Relaxed structures from a DFT study of AsH3 adsorbed on Ru(0001), with a full layer of H in fcc hollows

They can include metastable forms and reference structures, such as a clean host or a free molecule. Learned potentials proposed many of the starting structures, and made any amorphous part.

A slab (AsH19Ru64), relaxed in r2SCAN+rVV10 with the first 32 atoms held:
84
Lattice="10.788 0 0 -5.394 9.3427 0 0 0 24" pbc="T T F"
Ru 0 1.557 5
Ru 2.697 1.557 5
Ru 5.394 1.557 5
Ru 8.091 1.557 5
Ru -1.349 3.893 5
Ru 1.349 3.893 5
Ru 4.045 3.893 5
Ru 6.743 3.893 5
Ru -2.697 6.229 5
Ru 0 6.229 5
Ru 2.697 6.229 5
Ru 5.394 6.229 5
Ru -4.045 8.564 5
Ru -1.349 8.564 5
Ru 1.349 8.564 5
Ru 4.045 8.564 5
Ru 1.349 0.779 7.126
Ru 4.045 0.779 7.126
Ru 6.743 0.779 7.126
Ru 9.44 0.779 7.126
Ru 0 3.114 7.126
Ru 2.697 3.114 7.126
Ru 5.394 3.114 7.126
Ru 8.091 3.114 7.126
Ru -1.349 5.45 7.126
Ru 1.349 5.45 7.126
Ru 4.045 5.45 7.126
Ru 6.743 5.45 7.126
Ru -2.697 7.786 7.126
Ru 0 7.786 7.126
Ru 2.697 7.786 7.126
Ru 5.394 7.786 7.126
Ru 0.005 1.554 9.232
Ru 2.702 1.555 9.233
Ru 5.399 1.554 9.232
Ru 8.096 1.555 9.232
Ru -1.344 3.89 9.232
Ru 1.353 3.89 9.232
Ru 4.05 3.89 9.232
Ru 6.748 3.89 9.232
Ru -2.692 6.225 9.232
Ru 0.005 6.226 9.232
Ru 2.702 6.226 9.233
Ru 5.399 6.226 9.232
Ru -4.04 8.562 9.232
Ru -1.343 8.562 9.233
Ru 1.354 8.562 9.233
Ru 4.051 8.562 9.233
Ru 1.355 0.774 11.336
Ru 4.054 0.773 11.338
Ru 6.75 0.774 11.337
Ru 9.448 0.774 11.338
Ru 0.007 3.11 11.337
Ru 2.705 3.111 11.337
Ru 5.403 3.111 11.336
Ru 8.098 3.11 11.337
Ru -1.341 5.445 11.337
Ru 1.356 5.445 11.337
Ru 4.053 5.445 11.337
Ru 6.75 5.445 11.337
Ru -2.689 7.78 11.336
Ru 0.008 7.782 11.338
Ru 2.705 7.782 11.337
Ru 5.402 7.782 11.337
H -1.338 2.33 12.373
H 1.355 2.331 12.367
H 4.061 2.335 12.364
H 6.751 2.33 12.374
H -2.686 4.666 12.373
H 0.011 4.665 12.374
H 2.707 4.669 12.374
H 5.404 4.665 12.374
H -4.035 7.002 12.373
H -1.339 7.002 12.373
H 1.358 7.001 12.373
H 4.057 7.001 12.373
H -5.386 9.336 12.374
H -2.688 9.33 12.364
H 0.014 9.335 12.375
H 2.708 9.338 12.373
H 2.552 2.834 14.834
H 1.714 0.827 14.857
As 3.043 1.454 15.233
H 2.601 1.656 16.673

A slab (AsH19Ru64), relaxed in rev-vdW-DF2 with the first 32 atoms held:
84
Lattice="10.8452 0 0 -5.4226 9.3922 0 0 0 24.1272" pbc="T T F"
Ru 0 1.565 5.027
Ru 2.711 1.565 5.027
Ru 5.423 1.565 5.027
Ru 8.134 1.565 5.027
Ru -1.356 3.914 5.027
Ru 1.356 3.914 5.027
Ru 4.066 3.914 5.027
Ru 6.779 3.914 5.027
Ru -2.711 6.262 5.027
Ru 0 6.262 5.027
Ru 2.711 6.262 5.027
Ru 5.423 6.262 5.027
Ru -4.066 8.609 5.027
Ru -1.356 8.609 5.027
Ru 1.356 8.609 5.027
Ru 4.066 8.609 5.027
Ru 1.356 0.783 7.164
Ru 4.066 0.783 7.164
Ru 6.779 0.783 7.164
Ru 9.49 0.783 7.164
Ru 0 3.131 7.164
Ru 2.711 3.131 7.164
Ru 5.423 3.131 7.164
Ru 8.134 3.131 7.164
Ru -1.356 5.479 7.164
Ru 1.356 5.479 7.164
Ru 4.066 5.479 7.164
Ru 6.779 5.479 7.164
Ru -2.711 7.827 7.164
Ru 0 7.827 7.164
Ru 2.711 7.827 7.164
Ru 5.423 7.827 7.164
Ru 0.01 1.56 9.294
Ru 2.709 1.559 9.297
Ru 5.424 1.563 9.274
Ru 8.142 1.564 9.274
Ru -1.351 3.908 9.274
Ru 1.361 3.906 9.278
Ru 4.071 3.91 9.274
Ru 6.783 3.911 9.281
Ru -2.709 6.262 9.274
Ru 0.005 6.259 9.277
Ru 2.717 6.259 9.278
Ru 5.428 6.26 9.274
Ru -4.062 8.614 9.297
Ru -1.353 8.608 9.28
Ru 1.36 8.607 9.277
Ru 4.076 8.609 9.278
Ru 4.095 0.78 11.387
Ru 6.783 0.782 11.386
Ru 9.474 0.78 11.389
Ru -0.005 3.146 11.389
Ru 2.732 3.147 11.391
Ru 5.428 3.129 11.389
Ru 8.14 3.127 11.39
Ru -1.353 5.475 11.386
Ru 1.363 5.48 11.39
Ru 4.072 5.476 11.392
Ru 6.783 5.475 11.389
Ru -2.695 7.805 11.387
Ru 0.01 7.821 11.391
Ru 2.714 7.821 11.39
Ru 5.418 7.801 11.391
Ru 1.361 0.78 11.565
H 8.13 0.003 12.436
H -1.339 2.338 12.445
H 4.059 2.337 12.445
H 6.789 2.35 12.435
H 1.365 2.528 12.411
H -0.005 4.699 12.436
H 2.729 4.697 12.442
H 5.437 4.688 12.436
H 8.137 4.686 12.435
H -1.342 7.03 12.439
H 1.363 7.04 12.44
H 4.075 7.029 12.442
H -4.061 7.057 12.445
H -2.562 9.307 12.409
H 5.271 9.295 12.411
H 0.019 9.388 12.439
As 1.352 0.784 14.141
H 0.194 1.453 14.873
H 2.508 1.454 14.877
H -4.073 8.841 14.877

A slab (AsH19Ru64), relaxed in vdW-DF2 with the first 32 atoms held:
84
Lattice="11.1785 0 0 -5.5893 9.6809 0 0 0 24.8688" pbc="T T F"
Ru 0 1.613 5.181
Ru 2.795 1.613 5.181
Ru 5.589 1.613 5.181
Ru 8.384 1.613 5.181
Ru -1.398 4.034 5.181
Ru 1.398 4.034 5.181
Ru 4.191 4.034 5.181
Ru 6.987 4.034 5.181
Ru -2.795 6.455 5.181
Ru 0 6.455 5.181
Ru 2.795 6.455 5.181
Ru 5.589 6.455 5.181
Ru -4.191 8.874 5.181
Ru -1.398 8.874 5.181
Ru 1.398 8.874 5.181
Ru 4.191 8.874 5.181
Ru 1.398 0.807 7.384
Ru 4.191 0.807 7.384
Ru 6.987 0.807 7.384
Ru 9.782 0.807 7.384
Ru 0 3.227 7.384
Ru 2.795 3.227 7.384
Ru 5.589 3.227 7.384
Ru 8.384 3.227 7.384
Ru -1.398 5.647 7.384
Ru 1.398 5.647 7.384
Ru 4.191 5.647 7.384
Ru 6.987 5.647 7.384
Ru -2.795 8.068 7.384
Ru 0 8.068 7.384
Ru 2.795 8.068 7.384
Ru 5.589 8.068 7.384
Ru 0.005 1.611 9.565
Ru 2.8 1.611 9.566
Ru 5.595 1.611 9.565
Ru 8.39 1.611 9.566
Ru -1.392 4.031 9.566
Ru 1.403 4.031 9.566
Ru 4.198 4.031 9.566
Ru 6.992 4.03 9.566
Ru -2.789 6.451 9.565
Ru 0.006 6.451 9.566
Ru 2.8 6.451 9.566
Ru 5.595 6.451 9.566
Ru -4.187 8.871 9.566
Ru -1.391 8.871 9.566
Ru 1.403 8.871 9.566
Ru 4.198 8.871 9.566
Ru 1.402 0.804 11.746
Ru 4.202 0.804 11.744
Ru 6.992 0.803 11.747
Ru 9.788 0.803 11.747
Ru 0.007 3.223 11.747
Ru 2.801 3.224 11.747
Ru 5.595 3.223 11.747
Ru 8.391 3.223 11.747
Ru -1.391 5.644 11.747
Ru 1.404 5.644 11.747
Ru 4.198 5.644 11.746
Ru 6.994 5.644 11.747
Ru -2.788 8.061 11.744
Ru 0.006 8.064 11.747
Ru 2.801 8.064 11.747
Ru 5.596 8.064 11.747
H -1.39 2.416 12.77
H 1.405 2.421 12.769
H 4.197 2.417 12.769
H 6.993 2.417 12.769
H -2.789 4.837 12.769
H 0.005 4.837 12.768
H 2.801 4.836 12.769
H 5.596 4.837 12.768
H -4.187 7.258 12.769
H -1.391 7.258 12.77
H 1.403 7.258 12.769
H 4.199 7.258 12.769
H -5.586 9.675 12.769
H -2.787 9.677 12.752
H 0.006 9.677 12.77
H 2.801 9.678 12.768
H 3.679 0.763 15.507
H -3.014 8.53 15.506
As 2.246 0.315 15.848
H 2.607 0.105 17.332

A slab (AsH19Ru64), relaxed in RPBE with the first 32 atoms held:
84
Lattice="10.939 0 0 -5.4695 9.4735 0 0 0 24.336" pbc="T T F"
Ru 0 1.579 5.07
Ru 2.735 1.579 5.07
Ru 5.47 1.579 5.07
Ru 8.204 1.579 5.07
Ru -1.368 3.947 5.07
Ru 1.368 3.947 5.07
Ru 4.102 3.947 5.07
Ru 6.837 3.947 5.07
Ru -2.735 6.316 5.07
Ru 0 6.316 5.07
Ru 2.735 6.316 5.07
Ru 5.469 6.316 5.07
Ru -4.102 8.684 5.07
Ru -1.368 8.684 5.07
Ru 1.368 8.684 5.07
Ru 4.102 8.684 5.07
Ru 1.368 0.79 7.226
Ru 4.102 0.79 7.226
Ru 6.837 0.79 7.226
Ru 9.572 0.79 7.226
Ru 0 3.158 7.226
Ru 2.735 3.158 7.226
Ru 5.469 3.158 7.226
Ru 8.204 3.158 7.226
Ru -1.368 5.526 7.226
Ru 1.368 5.526 7.226
Ru 4.102 5.526 7.226
Ru 6.837 5.526 7.226
Ru -2.735 7.895 7.226
Ru 0 7.895 7.226
Ru 2.735 7.895 7.226
Ru 5.47 7.895 7.226
Ru 0.013 1.572 9.373
Ru 2.73 1.571 9.377
Ru 5.47 1.576 9.353
Ru 8.212 1.577 9.353
Ru -1.362 3.942 9.353
Ru 1.372 3.939 9.356
Ru 4.105 3.944 9.353
Ru 6.841 3.945 9.356
Ru -2.732 6.317 9.353
Ru 0.005 6.314 9.354
Ru 2.739 6.313 9.356
Ru 5.474 6.315 9.353
Ru -4.098 8.693 9.376
Ru -1.366 8.684 9.358
Ru 1.372 8.681 9.354
Ru 4.111 8.684 9.356
Ru 4.131 0.787 11.482
Ru 6.842 0.789 11.482
Ru 9.553 0.786 11.485
Ru -0.006 3.176 11.485
Ru 2.755 3.176 11.486
Ru 5.476 3.157 11.485
Ru 8.209 3.156 11.486
Ru -1.364 5.523 11.482
Ru 1.374 5.527 11.487
Ru 4.106 5.524 11.491
Ru 6.841 5.521 11.485
Ru -2.718 7.872 11.482
Ru 0.009 7.889 11.488
Ru 2.738 7.889 11.488
Ru 5.464 7.868 11.486
Ru 1.373 0.786 11.723
H 8.197 0.002 12.517
H -1.359 2.364 12.519
H 4.101 2.363 12.519
H 6.845 2.372 12.514
H 1.374 2.521 12.495
H -0.005 4.742 12.517
H 2.749 4.741 12.522
H 5.482 4.73 12.516
H 8.206 4.728 12.514
H -4.098 7.11 12.519
H -1.354 7.092 12.518
H 1.373 7.102 12.518
H 4.106 7.091 12.522
H -2.605 9.399 12.496
H 5.34 9.391 12.495
H 0.019 9.468 12.518
As 1.367 0.789 14.33
H 0.217 1.453 15.081
H 2.517 1.454 15.08
H -4.103 8.934 15.08
